Relaxed surfaces of La6Mg23Si (Fm-3m)

Miller indices refer to the conventional cell with roughly a = 14.6 Å. A slab's termination, or an adsorbate's site, needn't be the most stable one. Unless it was free, the lattice is the bulk crystal's, which may come from another functional.

A (100) slab (12 La, 46 Mg and 2 Si atoms), relaxed in r2SCAN with the first 25 atoms held:
60
Lattice="10.3698 0 0 0 10.3698 0 0 0 28.5097" pbc="T T F"
Mg 5.185 2.646 11.562
Mg 2.646 5.185 11.562
Mg 7.724 5.185 11.562
Mg 5.185 7.724 11.562
Si 0 0 13.357
Mg 5.185 0 13.357
La 2.133 2.133 13.357
La 8.237 2.133 13.357
Mg 0 5.185 13.357
Mg 5.185 5.185 13.357
La 2.133 8.237 13.357
La 8.237 8.237 13.357
Mg 5.185 2.646 15.153
Mg 2.646 5.185 15.153
Mg 7.724 5.185 15.153
Mg 5.185 7.724 15.153
Mg 3.579 0 15.888
Mg 6.791 0 15.888
Mg 0 3.579 15.888
Mg 0 6.791 15.888
La 0 0 16.373
Mg 2.592 2.592 17.023
Mg 7.777 2.592 17.023
Mg 2.592 7.777 17.023
Mg 7.777 7.777 17.023
Mg 2.349 0 8.039
Mg 8.021 0 8.039
Mg 0 2.349 8.039
Mg 0 8.021 8.039
Mg 5.185 1.548 8.521
Mg 1.548 5.185 8.521
Mg 8.821 5.185 8.521
Mg 5.185 8.821 8.521
La 5.185 5.185 9.254
Mg 2.641 2.641 9.672
Mg 7.728 2.641 9.672
Mg 2.641 7.728 9.672
Mg 7.728 7.728 9.672
La 0 0 10.449
Mg 3.559 0 10.864
Mg 6.811 0 10.864
Mg 0 3.559 10.864
Mg 0 6.811 10.864
La 5.185 5.185 17.679
Mg 5.185 1.624 18.191
Mg 1.624 5.185 18.191
Mg 8.746 5.185 18.191
Mg 5.185 8.746 18.191
Mg 2.539 0 18.896
Mg 7.831 0 18.896
Mg 0 2.539 18.896
Mg 0 7.831 18.896
Mg 0 0 20.628
La 3.07 3.07 20.626
La 7.299 3.07 20.626
La 3.07 7.299 20.626
La 7.299 7.299 20.626
Mg 5.185 0 20.744
Mg 0 5.185 20.744
Si 5.185 5.185 20.692

A (100) slab (12 La, 46 Mg and 2 Si atoms), relaxed in r2SCAN with the first 26 atoms held:
60
Lattice="10.3698 0 0 0 10.3698 0 0 0 30.3052" pbc="T T F"
La 0 0 12.136
Mg 3.579 0 12.622
Mg 6.791 0 12.622
Mg 0 3.579 12.622
Mg 0 6.791 12.622
Mg 5.185 2.646 13.357
Mg 2.646 5.185 13.357
Mg 7.724 5.185 13.357
Mg 5.185 7.724 13.357
Si 0 0 15.153
Mg 5.185 0 15.153
La 2.133 2.133 15.153
La 8.237 2.133 15.153
Mg 0 5.185 15.153
Mg 5.185 5.185 15.153
La 2.133 8.237 15.153
La 8.237 8.237 15.153
Mg 5.185 2.646 16.948
Mg 2.646 5.185 16.948
Mg 7.724 5.185 16.948
Mg 5.185 7.724 16.948
Mg 3.579 0 17.683
Mg 6.791 0 17.683
Mg 0 3.579 17.683
Mg 0 6.791 17.683
La 0 0 18.169
Mg 0 0 8.466
Mg 2.609 0 9.763
Mg 7.761 0 9.763
Mg 0 2.609 9.763
Mg 0 7.761 9.763
Mg 5.185 1.581 10.321
Mg 1.581 5.185 10.321
Mg 8.789 5.185 10.321
Mg 5.185 8.789 10.321
La 5.185 5.185 11.053
Mg 2.641 2.641 11.487
Mg 7.729 2.641 11.487
Mg 2.641 7.729 11.487
Mg 7.729 7.729 11.487
Mg 2.59 2.59 18.851
Mg 7.78 2.59 18.851
Mg 2.59 7.78 18.851
Mg 7.78 7.78 18.851
La 5.185 5.185 19.455
Mg 5.185 1.621 19.991
Mg 1.621 5.185 19.991
Mg 8.749 5.185 19.991
Mg 5.185 8.749 19.991
Mg 2.484 0 20.723
Mg 7.886 0 20.723
Mg 0 2.484 20.723
Mg 0 7.886 20.723
La 3.106 3.106 22.422
La 7.264 3.106 22.422
La 3.106 7.264 22.422
La 7.264 7.264 22.422
Mg 5.185 0 22.538
Mg 0 5.185 22.538
Si 5.185 5.185 22.453

A (111) slab (12 La, 46 Mg and 2 Si atoms), relaxed in r2SCAN with the first 23 atoms held:
60
Lattice="10.3698 0 0 -5.1849 8.9805 0 0 0 31.1185" pbc="T T F"
Mg 0 2.994 13.09
Si 5.185 2.994 13.09
Mg -2.592 7.484 13.09
Mg 2.592 7.484 13.09
Mg 0 5.987 14.214
Mg 1.606 0.927 14.551
Mg 8.764 0.927 14.551
Mg 5.185 7.126 14.551
La 5.185 0.531 14.832
La 3.052 4.225 14.832
La 7.318 4.225 14.832
Mg 0 3.055 16.287
Mg -2.539 7.453 16.287
Mg 2.539 7.453 16.287
Mg 0 0 17.174
Mg 2.592 1.497 17.324
Mg 7.777 1.497 17.324
Mg 0 5.987 17.324
Mg 5.185 5.987 17.324
Mg 5.185 2.994 17.473
Mg -2.539 4.521 18.36
Mg 2.539 4.521 18.36
Mg 0 8.919 18.36
Mg 2.468 1.425 8.108
Mg 7.901 1.425 8.108
Mg 5.185 6.13 8.108
Mg 5.185 2.994 8.633
Mg 5.185 0.056 8.875
Mg 2.641 4.462 8.875
Mg 7.729 4.462 8.875
Mg 0 5.987 9.039
Mg 0 0 9.134
Mg 0 2.943 9.81
Mg -2.636 7.509 9.81
Mg 2.636 7.509 9.81
La 3.049 1.76 11.348
La 7.321 1.76 11.348
La 5.185 5.46 11.348
Mg -1.613 5.056 11.618
Mg 1.613 5.056 11.618
Mg 0 7.849 11.618
Mg 0 0 12.044
La 0 2.49 19.846
La -3.029 7.736 19.846
La 3.029 7.736 19.846
Mg 3.561 2.056 20.094
Mg 6.808 2.056 20.094
Mg 5.185 4.868 20.094
Mg 0 5.987 20.403
Si 0 0 21.553
Mg 5.185 0.013 21.604
Mg 2.604 4.484 21.604
Mg 7.766 4.484 21.604
Mg 5.185 2.994 22.593
La 2.115 1.221 23.141
La 8.255 1.221 23.141
Mg 0 4.145 23.069
La 5.185 6.538 23.141
Mg -1.595 6.908 23.069
Mg 1.595 6.908 23.069

A (110) slab (12 La, 46 Mg and 2 Si atoms), relaxed in r2SCAN with the first 28 atoms held:
60
Lattice="10.3698 0 0 0 14.6652 0 0 0 24.4038" pbc="T T F"
La 2.133 7.333 9.953
La 8.237 7.333 9.953
Mg 0 1.795 10.359
Mg 2.592 3.666 10.412
Mg 7.777 3.666 10.412
Mg 2.592 10.999 10.412
Mg 7.777 10.999 10.412
Mg 0 12.87 10.359
Mg 5.185 5.537 10.466
Mg 5.185 9.128 10.466
La 3.052 0 10.872
La 7.318 0 10.872
Mg 0 4.802 11.399
Mg 0 9.863 11.399
Mg 0 0 13.005
Si 5.185 0 13.005
Mg 1.606 2.531 13.005
Mg 8.764 2.531 13.005
La 5.185 3.016 13.005
Mg 2.646 5.537 13.005
Mg 7.724 5.537 13.005
Mg 0 7.333 13.005
Mg 5.185 7.333 13.005
Mg 2.646 9.128 13.005
Mg 7.724 9.128 13.005
La 5.185 11.649 13.005
Mg 1.606 12.135 13.005
Mg 8.764 12.135 13.005
Mg 3.584 4.721 7.778
Mg 6.786 4.721 7.778
Mg 3.584 9.944 7.778
Mg 6.786 9.944 7.778
Mg 0 0 7.863
Mg 2.499 1.759 7.937
Mg 7.871 1.759 7.937
La 0 4.391 7.86
Mg 5.185 7.333 7.9
La 0 10.274 7.86
Mg 2.499 12.906 7.937
Mg 7.871 12.906 7.937
Mg 5.185 0 8.013
Si 0 7.333 7.961
Mg 5.185 2.529 9.455
Mg 5.185 12.136 9.455
Mg 0 4.832 14.662
Mg 0 9.834 14.662
La 3.041 0 15.035
La 7.329 0 15.035
Mg 5.185 5.569 15.521
Mg 5.185 9.096 15.521
Mg 0 1.781 15.636
Mg 2.634 3.721 15.617
Mg 7.736 3.721 15.617
Mg 2.634 10.945 15.617
Mg 7.736 10.945 15.617
Mg 0 12.885 15.636
La 2.269 7.333 15.805
La 8.101 7.333 15.805
Mg 5.185 2.332 16.467
Mg 5.185 12.334 16.467

A (311) slab (18 La, 69 Mg and 3 Si atoms), relaxed in r2SCAN with the first 30 atoms held:
90
Lattice="10.3698 0 0 -5.1849 17.1964 0 0 0 28.1451" pbc="T T F"
Mg 0 3.062 12.242
La 5.185 5.976 12.266
Mg -1.606 5.769 12.705
Mg 1.606 5.769 12.705
Mg 0 0 12.783
Mg 5.185 0 12.783
Mg -2.592 8.598 12.783
Mg 2.592 8.598 12.783
Mg 3.579 11.427 12.861
Mg 6.791 11.427 12.861
La 0 11.22 13.301
Mg 5.185 14.134 13.324
La 3.052 2.761 14.084
La 7.318 2.761 14.084
Mg 5.185 9.006 14.231
Mg 0 14.665 14.387
Mg -2.646 16.431 14.407
Mg 2.646 16.431 14.407
Mg 0 7.849 14.498
Mg 0 4.69 14.994
Si 5.185 4.69 14.994
Mg -2.592 13.288 14.994
Mg 2.592 13.288 14.994
Mg 0 1.531 15.49
Mg -2.539 10.145 15.581
Mg 2.539 10.145 15.581
Mg 5.185 11.912 15.601
Mg 5.185 0.374 15.757
La 3.052 6.619 15.903
La 7.318 6.619 15.903
Mg 5.185 10.924 7.93
La 0 13.714 8.023
Mg -3.554 13.501 8.288
Mg 3.554 13.501 8.288
Mg 0 8.053 8.368
Mg -2.703 16.357 8.449
Mg 2.703 16.357 8.449
Mg 3.604 1.943 8.463
Mg 6.766 1.943 8.463
Mg 5.185 7.97 8.578
La 0 1.678 9.15
Mg 5.185 4.803 9.061
La -2.188 10.516 9.7
La 2.188 10.516 9.7
Mg 0 16.758 9.74
Mg 0 5.274 9.949
Mg 2.652 6.973 9.932
Mg 7.718 6.973 9.932
Mg 5.185 15.593 10.164
Mg 2.552 3.85 10.547
Mg 7.818 3.85 10.547
Si 0 12.384 10.541
Mg 5.185 12.505 10.606
Mg 2.543 0.719 11.207
Mg 7.827 0.719 11.207
Mg 5.185 2.515 11.169
Mg 5.185 9.379 11.163
Mg 0 8.161 11.33
La -2.1 14.381 11.421
La 2.1 14.381 11.421
Mg 0 12.433 16.65
La 5.185 15.313 16.766
Mg 0 9.382 17.077
Mg 2.567 0.738 17.201
Mg 7.802 0.738 17.201
Mg 5.185 9.386 17.173
Mg -1.574 15.126 17.153
Mg 1.574 15.126 17.153
Mg 1.582 3.597 17.279
Mg 8.788 3.597 17.279
La 5.185 3.395 17.663
Mg 0 6.39 17.883
La -3.024 12.133 18.461
La 3.024 12.133 18.461
Mg 0 1.112 18.772
Mg 5.185 6.86 18.776
Mg -2.451 8.641 18.838
Mg 2.451 8.641 18.838
Mg 5.185 0.075 18.986
Mg 2.617 5.45 19.386
Mg 7.753 5.45 19.386
Mg 0 13.988 19.513
Si 5.185 13.969 19.519
Mg 0 10.793 19.719
Mg 2.694 2.282 19.87
Mg 7.676 2.282 19.87
Mg 0 3.955 20.035
Mg 5.185 9.813 20.08
La -3.1 15.893 20.159
La 3.1 15.893 20.159
